Relaxed structures from a DFT study of GaCl3 adsorbed on amorphous Al2O3 with 7.2 OH per nm²

They can include metastable forms and reference structures, such as a clean host or a free molecule. Learned potentials proposed many of the starting structures, and made any amorphous part.

A slab (Al36Cl3GaH14O61), relaxed in r2SCAN+rVV10 with the first 52 atoms held:
115
Lattice="10.3634 0 0 -0.0736 10.699 0 0 0 33" pbc="T T F"
H 0.559 4.656 5
H 9.607 0.713 5.199
H 5.632 10.403 5.731
O 0.467 5.129 5.829
O 9.748 10.666 5.761
H 9.216 6.821 6.071
O 5.081 10.394 6.52
H 5.85 3.325 6.611
H 1.074 0.032 6.696
O 8.667 6.339 6.703
O 9.895 2.857 6.856
O 7.309 9.059 6.923
O 7.394 1.112 7.008
O 5.21 2.731 7.013
O 2.407 3.369 7.13
Al 9.449 4.684 7.081
Al 1.776 5.05 7.104
O 2.843 6.349 7.106
Al 8.641 10.293 7.097
O 1.708 0.529 7.281
Al 1.059 2.227 7.485
Al 5.694 1.061 7.626
O 7.882 4.029 7.639
O 9.609 8.793 7.656
Al 5.698 9.097 7.78
Al 8.473 2.212 7.85
Al 8.071 7.673 7.858
O 3.776 9.044 8.201
Al 3.864 3.176 8.336
O 0.419 4.942 8.326
O 9.387 0.712 8.424
Al 3.141 7.388 8.432
O 4.031 1.361 8.509
O 6.329 7.542 8.528
Al 2.936 10.63 8.5
O 5.972 10.427 8.972
Al 6.879 4.149 9.114
O 0.801 2.328 9.245
O 5.134 4.168 9.174
Al 10.305 8.272 9.16
O 1.593 7.613 9.329
O 9.011 7.104 9.36
O 7.605 2.534 9.503
O 2.728 4.054 9.619
Al 0.226 0.58 9.739
O 4.096 6.629 9.674
Al 0.954 4.024 9.782
O 1.936 10.629 9.955
O 7.274 5.504 10.122
Al 5.875 6.843 10.183
O 9.971 9.604 10.252
Al 4.009 4.947 10.604
Al 5.876 10.119 10.638
Al 8.893 5.934 10.704
O 10.068 4.56 10.959
Al 8.012 1.807 11.092
Al 1.993 7.284 11.079
O 9.733 1.307 11.217
O 6.366 8.45 11.189
O 4.381 10.556 11.492
O 6.878 0.544 11.578
O 2.467 5.652 11.556
O 5.237 5.968 11.614
O 0.286 7.439 11.679
Al 2.55 10.402 11.685
O 4.479 3.602 11.819
Al 10.106 9.145 11.902
O 2.754 8.533 12.063
O 7.609 3.087 12.21
O 2.29 1.46 12.271
O 8.628 5.942 12.51
O 0.898 10.241 12.527
Al 0.399 1.225 12.738
Al 3.502 2.538 12.816
Al 6.003 3.344 12.807
Al 9.708 4.379 12.828
Al 7.075 8.518 12.863
Al 5.364 0.228 13.035
O 8.824 8.626 12.957
Al 2.257 5.406 13.285
Al 5.139 6.153 13.316
O 0.157 2.889 13.372
O 5.064 1.907 13.496
Al 9.963 7.071 13.475
O 0.56 5.535 13.565
O 2.592 3.735 13.805
O 6.494 7.157 13.789
O 6.627 9.988 13.785
H 1.673 3.349 13.929
O 6.037 4.731 13.925
O 3.498 6.546 13.862
Al 2.872 8.342 13.943
O 3.918 9.97 13.889
O 9.428 0.825 13.979
Al 7.64 5.666 14.094
O 1.003 8.067 14.191
O 8.628 4.191 14.359
Al 9.132 2.512 14.652
Al 8.032 10.618 14.699
O 8.855 6.773 14.944
H 3.918 10.073 14.859
H 0.849 8.423 15.076
O 7.601 1.585 15.285
H 8.576 7.62 15.363
Cl 2.15 1.017 15.551
O 3.115 8.553 15.681
O 8.42 9.371 15.829
H 6.939 1.87 15.915
O 9.982 2.76 16.247
H 3.065 7.819 16.291
H 10.032 3.696 16.476
H 8.92 9.609 16.618
Ga 0.932 1.762 17.192
Cl 10.261 0.161 18.199
Cl 1.891 3.242 18.405

A slab (Al36Cl3GaH14O61), relaxed in r2SCAN+rVV10 with the first 52 atoms held:
115
Lattice="10.3634 0 0 -0.0736 10.699 0 0 0 33" pbc="T T F"
H 0.559 4.656 5
H 9.607 0.713 5.199
H 5.632 10.403 5.731
O 0.467 5.129 5.829
O 9.748 10.666 5.761
H 9.216 6.821 6.071
O 5.081 10.394 6.52
H 5.85 3.325 6.611
H 1.074 0.032 6.696
O 8.667 6.339 6.703
O 9.895 2.857 6.856
O 7.309 9.059 6.923
O 7.394 1.112 7.008
O 5.21 2.731 7.013
O 2.407 3.369 7.13
Al 9.449 4.684 7.081
Al 1.776 5.05 7.104
O 2.843 6.349 7.106
Al 8.641 10.293 7.097
O 1.708 0.529 7.281
Al 1.059 2.227 7.485
Al 5.694 1.061 7.626
O 7.882 4.029 7.639
O 9.609 8.793 7.656
Al 5.698 9.097 7.78
Al 8.473 2.212 7.85
Al 8.071 7.673 7.858
O 3.776 9.044 8.201
Al 3.864 3.176 8.336
O 0.419 4.942 8.326
O 9.387 0.712 8.424
Al 3.141 7.388 8.432
O 4.031 1.361 8.509
O 6.329 7.542 8.528
Al 2.936 10.63 8.5
O 5.972 10.427 8.972
Al 6.879 4.149 9.114
O 0.801 2.328 9.245
O 5.134 4.168 9.174
Al 10.305 8.272 9.16
O 1.593 7.613 9.329
O 9.011 7.104 9.36
O 7.605 2.534 9.503
O 2.728 4.054 9.619
Al 0.226 0.58 9.739
O 4.096 6.629 9.674
Al 0.954 4.024 9.782
O 1.936 10.629 9.955
O 7.274 5.504 10.122
Al 5.875 6.843 10.183
O 9.971 9.604 10.252
Al 4.009 4.947 10.604
Al 5.888 10.138 10.646
Al 8.888 5.939 10.726
O 10.047 4.544 10.943
Al 8.033 1.826 11.1
Al 1.993 7.261 11.072
O 9.738 1.306 11.192
O 6.363 8.457 11.183
O 4.384 10.551 11.505
O 6.87 0.596 11.572
O 2.465 5.632 11.566
O 5.227 5.974 11.609
O 0.266 7.409 11.652
Al 2.555 10.38 11.683
O 4.523 3.582 11.793
Al 10.099 9.126 11.897
O 2.755 8.514 12.051
O 2.287 1.449 12.308
O 7.731 3.085 12.321
O 0.908 10.218 12.504
O 8.599 5.875 12.555
Al 0.392 1.201 12.689
Al 3.525 2.539 12.781
Al 6.046 3.328 12.82
Al 9.627 4.343 12.808
Al 7.058 8.482 12.861
O 8.804 8.619 12.929
Al 5.339 0.218 13.063
O 0.075 2.853 13.338
Al 2.236 5.389 13.301
Al 5.141 6.13 13.313
Al 9.953 7.006 13.419
O 5.07 1.906 13.492
O 0.532 5.459 13.535
O 2.601 3.705 13.806
O 6.456 7.165 13.82
O 6.61 9.968 13.765
O 9.446 0.716 13.911
O 6.04 4.71 13.892
O 3.492 6.528 13.864
Al 2.854 8.318 13.927
O 3.858 10.007 13.902
H 1.694 3.337 13.971
O 1.009 8.001 14.14
Al 7.546 5.707 14.402
Al 9.164 2.38 14.612
O 8.632 4.174 14.657
Al 8.046 10.549 14.67
O 8.933 6.829 14.885
H 3.861 10.043 14.878
H 0.87 8.177 15.082
O 7.629 1.509 15.27
H 8.714 7.65 15.379
O 3.049 8.588 15.668
O 8.495 9.356 15.838
H 7.264 1.79 16.123
O 10.11 2.707 16.099
H 3.089 7.872 16.3
Cl 6.981 5.682 16.642
Ga 8.975 4.294 16.659
H 8.179 9.352 16.742
H 10.16 2.087 16.833
Cl 0.142 5.594 17.417
Cl 7.931 2.917 18.074
